Relaxed structures from a DFT study of cyclo[C(CH3)CH2CH2CH2CH2] adsorbed on Pt(111)

They can include metastable forms and reference structures, such as a clean host or a free molecule. Learned potentials proposed many of the starting structures, and made any amorphous part.

A slab (C6H11Pt76), relaxed in rev-vdW-DF2 with the first 38 atoms held:
93
Lattice="12.1874 0 0 -6.0937 10.5546 0 0 0 25" pbc="T T F"
Pt 0 0 6
Pt 4.811 0.555 6
Pt 9.622 1.111 6
Pt 2.245 1.667 6
Pt 7.056 2.222 6
Pt -0.321 2.777 6
Pt 4.49 3.333 6
Pt 9.301 3.889 6
Pt 1.924 4.444 6
Pt 6.735 5 6
Pt -0.641 5.555 6
Pt 4.169 6.111 6
Pt -3.207 6.666 6
Pt 1.604 7.222 6
Pt 6.414 7.777 6
Pt -0.962 8.333 6
Pt 3.849 8.888 6
Pt -3.528 9.444 6
Pt 1.283 9.999 6
Pt 3.207 0.37 8.283
Pt 8.018 0.926 8.283
Pt 0.641 1.481 8.283
Pt 5.452 2.037 8.283
Pt 10.263 2.592 8.283
Pt 2.886 3.148 8.283
Pt 7.697 3.703 8.283
Pt 0.321 4.259 8.283
Pt 5.132 4.814 8.283
Pt -2.245 5.37 8.283
Pt 2.566 5.925 8.283
Pt 7.377 6.481 8.283
Pt 0 7.036 8.283
Pt 4.811 7.592 8.283
Pt -2.566 8.147 8.283
Pt 2.245 8.703 8.283
Pt -5.132 9.258 8.283
Pt -0.321 9.814 8.283
Pt 4.49 10.369 8.283
Pt 6.407 0.741 10.537
Pt 11.23 1.29 10.539
Pt 8.66 2.402 10.539
Pt 6.088 3.512 10.54
Pt -1.274 4.064 10.534
Pt 3.534 4.627 10.54
Pt 8.34 5.181 10.537
Pt 0.968 5.73 10.534
Pt 5.779 6.296 10.54
Pt -1.603 6.846 10.535
Pt 3.214 7.406 10.541
Pt -4.165 7.969 10.539
Pt 0.646 8.514 10.537
Pt 5.465 9.078 10.54
Pt -1.922 9.629 10.537
Pt 2.89 10.182 10.54
Pt 1.619 0.21 10.587
Pt 3.825 1.849 10.591
Pt 1.303 2.939 10.581
Pt 0.01 0.006 12.838
Pt 4.831 0.559 12.826
Pt 9.627 1.118 12.835
Pt 7.067 2.23 12.833
Pt -0.327 2.786 12.819
Pt 4.499 3.342 12.838
Pt 9.303 3.898 12.831
Pt 1.936 4.465 12.819
Pt 6.745 5.007 12.835
Pt -0.633 5.562 12.825
Pt 4.183 6.121 12.837
Pt -3.198 6.665 12.832
Pt 1.615 7.232 12.832
Pt 6.42 7.782 12.835
Pt -0.948 8.329 12.823
Pt 3.857 8.897 12.835
Pt -3.521 9.438 12.824
Pt 1.3 10.002 12.83
Pt 2.241 1.687 13.149
H 4.747 0.304 15.077
H -3.176 9.452 15.111
H 0.805 0.056 15.341
C 2.14 1.832 15.296
H 4.206 2.653 15.326
H 0.213 2.883 15.297
H 1.637 3.969 15.291
C 1.248 3.004 15.666
C 1.653 0.504 15.888
C 3.553 1.952 15.879
C 4.111 0.526 15.97
C -3.212 10.143 15.986
H 4.771 0.391 16.839
H 1.198 3.077 16.77
H 1.276 0.737 16.904
H 3.436 2.377 16.896
H -3.249 9.495 16.873

A slab (C6H11Pt76), relaxed in rev-vdW-DF2 with the first 38 atoms held:
93
Lattice="12.1874 0 0 -6.0937 10.5546 0 0 0 25" pbc="T T F"
Pt 0 0 6
Pt 4.811 0.555 6
Pt 9.622 1.111 6
Pt 2.245 1.667 6
Pt 7.056 2.222 6
Pt -0.321 2.777 6
Pt 4.49 3.333 6
Pt 9.301 3.889 6
Pt 1.924 4.444 6
Pt 6.735 5 6
Pt -0.641 5.555 6
Pt 4.169 6.111 6
Pt -3.207 6.666 6
Pt 1.604 7.222 6
Pt 6.414 7.777 6
Pt -0.962 8.333 6
Pt 3.849 8.888 6
Pt -3.528 9.444 6
Pt 1.283 9.999 6
Pt 3.207 0.37 8.283
Pt 8.018 0.926 8.283
Pt 0.641 1.481 8.283
Pt 5.452 2.037 8.283
Pt 10.263 2.592 8.283
Pt 2.886 3.148 8.283
Pt 7.697 3.703 8.283
Pt 0.321 4.259 8.283
Pt 5.132 4.814 8.283
Pt -2.245 5.37 8.283
Pt 2.566 5.925 8.283
Pt 7.377 6.481 8.283
Pt 0 7.036 8.283
Pt 4.811 7.592 8.283
Pt -2.566 8.147 8.283
Pt 2.245 8.703 8.283
Pt -5.132 9.258 8.283
Pt -0.321 9.814 8.283
Pt 4.49 10.369 8.283
Pt 6.416 0.736 10.539
Pt 3.844 1.843 10.539
Pt 8.668 2.398 10.535
Pt 1.286 2.957 10.539
Pt 6.095 3.512 10.539
Pt -1.28 4.064 10.535
Pt 3.531 4.624 10.54
Pt 8.34 5.177 10.54
Pt 0.966 5.736 10.541
Pt 5.776 6.297 10.538
Pt -1.6 6.847 10.539
Pt 3.216 7.406 10.542
Pt -4.168 7.959 10.54
Pt 0.645 8.513 10.542
Pt -1.928 9.626 10.537
Pt 2.892 10.178 10.541
Pt 1.583 0.179 10.583
Pt 11.243 1.271 10.582
Pt 5.466 9.09 10.578
Pt 4.821 0.56 12.835
Pt 9.624 1.122 12.83
Pt 2.256 1.672 12.835
Pt 7.062 2.226 12.833
Pt -0.317 2.789 12.819
Pt 4.499 3.333 12.835
Pt 9.307 3.89 12.833
Pt 1.933 4.447 12.835
Pt 6.743 4.991 12.835
Pt -0.635 5.561 12.834
Pt 4.173 6.104 12.836
Pt -3.195 6.662 12.829
Pt 1.606 7.221 12.835
Pt 6.423 7.759 12.827
Pt -0.95 8.333 12.834
Pt 3.856 8.888 12.832
Pt -3.512 9.45 12.826
Pt 1.286 10.004 12.832
Pt 0.008 0.003 13.109
H 4.287 9.23 14.887
H -4.045 9.655 15.088
H 6.614 7.695 15.182
C 6.075 10.501 15.257
H -0.825 1.985 15.375
H 0.96 1.886 15.508
C 4.825 9.731 15.741
C 0.014 1.382 15.761
C -4.913 9.678 15.782
C 6.719 8.297 16.117
H 4.074 10.405 16.183
H 4.654 7.756 16.706
C 5.332 8.62 16.674
H -4.541 10.169 16.702
H 7.359 7.717 16.797
H -0.074 1.366 16.865
H 5.428 9.01 17.703

A slab (C6H11Pt76), relaxed in rev-vdW-DF2 with the first 38 atoms held:
93
Lattice="12.1874 0 0 -6.0937 10.5546 0 0 0 25" pbc="T T F"
Pt 0 0 6
Pt 4.811 0.555 6
Pt 9.622 1.111 6
Pt 2.245 1.667 6
Pt 7.056 2.222 6
Pt -0.321 2.777 6
Pt 4.49 3.333 6
Pt 9.301 3.889 6
Pt 1.924 4.444 6
Pt 6.735 5 6
Pt -0.641 5.555 6
Pt 4.169 6.111 6
Pt -3.207 6.666 6
Pt 1.604 7.222 6
Pt 6.414 7.777 6
Pt -0.962 8.333 6
Pt 3.849 8.888 6
Pt -3.528 9.444 6
Pt 1.283 9.999 6
Pt 3.207 0.37 8.283
Pt 8.018 0.926 8.283
Pt 0.641 1.481 8.283
Pt 5.452 2.037 8.283
Pt 10.263 2.592 8.283
Pt 2.886 3.148 8.283
Pt 7.697 3.703 8.283
Pt 0.321 4.259 8.283
Pt 5.132 4.814 8.283
Pt -2.245 5.37 8.283
Pt 2.566 5.925 8.283
Pt 7.377 6.481 8.283
Pt 0 7.036 8.283
Pt 4.811 7.592 8.283
Pt -2.566 8.147 8.283
Pt 2.245 8.703 8.283
Pt -5.132 9.258 8.283
Pt -0.321 9.814 8.283
Pt 4.49 10.369 8.283
Pt 1.605 0.18 10.54
Pt 6.417 0.728 10.537
Pt 11.228 1.291 10.541
Pt 3.85 1.843 10.541
Pt 8.662 2.401 10.541
Pt 1.285 2.963 10.541
Pt 6.096 3.512 10.54
Pt -1.275 4.071 10.54
Pt 3.53 4.625 10.539
Pt 8.341 5.178 10.541
Pt 5.77 6.293 10.536
Pt -1.6 6.845 10.539
Pt -4.169 7.957 10.539
Pt 5.449 9.065 10.538
Pt -1.918 9.619 10.536
Pt 2.887 10.178 10.541
Pt 0.975 5.755 10.573
Pt 3.186 7.4 10.58
Pt 0.658 8.493 10.58
Pt 0.008 -0.001 12.835
Pt 4.815 0.557 12.835
Pt 9.627 1.109 12.834
Pt 2.251 1.66 12.838
Pt 7.061 2.223 12.835
Pt -0.319 2.771 12.838
Pt 4.499 3.329 12.83
Pt 9.3 3.886 12.835
Pt 1.93 4.432 12.828
Pt 6.744 4.998 12.834
Pt -0.641 5.546 12.827
Pt 4.188 6.113 12.824
Pt -3.206 6.668 12.83
Pt 6.424 7.777 12.835
Pt -0.964 8.343 12.825
Pt 3.86 8.886 12.829
Pt -3.526 9.445 12.834
Pt 1.282 10.004 12.829
Pt 1.605 7.214 13.085
H 2.132 5.011 15.124
H -0.319 6.01 15.113
C 1.56 7.111 15.202
H 3.135 8.611 15.449
H 1.477 9.287 15.433
C 2.365 5.916 15.731
H 3.454 6.07 15.676
C 0.149 6.812 15.729
H -0.522 7.685 15.683
C 2.092 8.429 15.755
H 2.069 8.403 16.861
C 1.829 5.702 17.166
C 0.38 6.269 17.16
H 1.86 4.639 17.441
H -0.366 5.503 17.411
H 2.457 6.24 17.891
H 0.272 7.077 17.898

A slab (C6H11Pt76), relaxed in rev-vdW-DF2 with the first 38 atoms held:
93
Lattice="12.1874 0 0 -6.0937 10.5546 0 0 0 25" pbc="T T F"
Pt 0 0 6
Pt 4.811 0.555 6
Pt 9.622 1.111 6
Pt 2.245 1.667 6
Pt 7.056 2.222 6
Pt -0.321 2.777 6
Pt 4.49 3.333 6
Pt 9.301 3.889 6
Pt 1.924 4.444 6
Pt 6.735 5 6
Pt -0.641 5.555 6
Pt 4.169 6.111 6
Pt -3.207 6.666 6
Pt 1.604 7.222 6
Pt 6.414 7.777 6
Pt -0.962 8.333 6
Pt 3.849 8.888 6
Pt -3.528 9.444 6
Pt 1.283 9.999 6
Pt 3.207 0.37 8.283
Pt 8.018 0.926 8.283
Pt 0.641 1.481 8.283
Pt 5.452 2.037 8.283
Pt 10.263 2.592 8.283
Pt 2.886 3.148 8.283
Pt 7.697 3.703 8.283
Pt 0.321 4.259 8.283
Pt 5.132 4.814 8.283
Pt -2.245 5.37 8.283
Pt 2.566 5.925 8.283
Pt 7.377 6.481 8.283
Pt 0 7.036 8.283
Pt 4.811 7.592 8.283
Pt -2.566 8.147 8.283
Pt 2.245 8.703 8.283
Pt -5.132 9.258 8.283
Pt -0.321 9.814 8.283
Pt 4.49 10.369 8.283
Pt 6.406 0.742 10.54
Pt 11.228 1.296 10.539
Pt 8.66 2.405 10.539
Pt 6.088 3.512 10.538
Pt -1.27 4.064 10.54
Pt 3.53 4.625 10.539
Pt 8.346 5.18 10.537
Pt 0.969 5.727 10.538
Pt 5.779 6.293 10.535
Pt -1.597 6.845 10.54
Pt 3.21 7.407 10.537
Pt -4.163 7.965 10.536
Pt 0.643 8.515 10.54
Pt 5.461 9.076 10.535
Pt -1.919 9.628 10.539
Pt 2.886 10.184 10.541
Pt 1.619 0.207 10.577
Pt 3.824 1.846 10.592
Pt 1.303 2.937 10.592
Pt -0.003 0.003 12.816
Pt 4.822 0.561 12.839
Pt 9.625 1.122 12.836
Pt 7.07 2.227 12.834
Pt -0.313 2.784 12.84
Pt 4.51 3.345 12.825
Pt 9.309 3.897 12.835
Pt 1.93 4.463 12.827
Pt 6.752 5.01 12.83
Pt -0.633 5.562 12.834
Pt 4.184 6.128 12.824
Pt -3.196 6.665 12.833
Pt 1.613 7.237 12.832
Pt 6.423 7.782 12.826
Pt -0.951 8.336 12.835
Pt 3.852 8.897 12.831
Pt -3.514 9.436 12.817
Pt 1.292 10.006 12.836
Pt 2.247 1.654 13.15
H 4.356 3.586 15.088
H 2.242 4.51 15.099
H 0.558 0.004 15.296
H 4.383 1.176 15.33
C 2.181 1.482 15.297
H 0.46 2.887 15.343
H -3.895 9.842 15.29
C 1.592 0.131 15.665
C 3.582 1.701 15.882
C 1.392 2.656 15.889
C 3.785 3.219 15.976
C 2.367 3.837 15.981
H 1.56 0.048 16.77
H 3.567 1.259 16.899
H 1.084 2.342 16.907
H 4.386 3.505 16.851
H 2.174 4.468 16.861
